Relaxed point defects in La3CrRh2Ru9As36 (P-3)

Each is one defect in a periodic cell, named by the atoms that it adds and removes. Nearby atoms may have rearranged, and its site needn't be the most stable one. Unless it was free, the lattice is the bulk crystal's, which may come from another functional.

One interstitial H atom (As36CrHLa3Rh2Ru9, net moment 2 μB), relaxed in r2SCAN with the lattice free:
52
Lattice="0 0 7.4172 6.0527 10.4836 7.4172 -12.1055 0 7.4172" pbc="T T T"
As 0.934 1.914 2.453
As 0.916 4.02 3.946
As -4.82 1.72 4.904
As -1.259 1.782 4.928
As 3.025 6.262 5.903
Ru 0.008 3.482 6.157
As -2.984 0.676 6.403
As -6.944 1.54 7.409
As -3.909 3.651 7.409
As 1.232 5.211 7.376
As -0.889 2.945 8.378
As 3.953 8.192 8.378
Ru -9.06 1.727 8.627
Ru -3.012 1.725 8.627
Rh 0.017 6.966 8.626
As -5.126 0.513 8.879
As -3.928 5.739 8.879
La -6.036 3.472 9.861
As -0.896 5.041 9.883
As 2.14 7.138 9.883
As 3.934 10.287 9.87
As -8.115 1.221 10.835
As -3.047 2.797 10.835
Ru -9.07 5.209 11.098
Ru -3.014 5.23 11.098
Ru 0.029 10.459 11.098
As -2.984 7.661 11.363
As 2.119 9.218 11.363
As -9.887 0.18 12.345
As -8.161 3.295 12.321
As -5.127 5.401 12.321
La 0.017 6.966 12.345
As -2.097 4.713 13.32
As -0.877 9.924 13.32
Rh -6.036 3.472 13.575
Ru -2.996 8.716 13.574
Ru 3.039 8.701 13.574
As -9.982 2.227 13.821
As -5.14 7.512 13.821
As -7.254 5.224 14.826
As -2.11 6.792 14.793
As 0.93 8.896 14.793
La -6.036 10.461 15.026
As -3.012 9.762 15.795
Ru -6.035 6.963 16.044
As -9.053 4.163 16.296
As -4.817 8.698 17.287
As -1.194 8.719 17.3
As -6.945 6.398 18.252
Cr -6.036 10.461 18.599
As -6.961 8.453 19.762
H -6.036 10.461 20.181
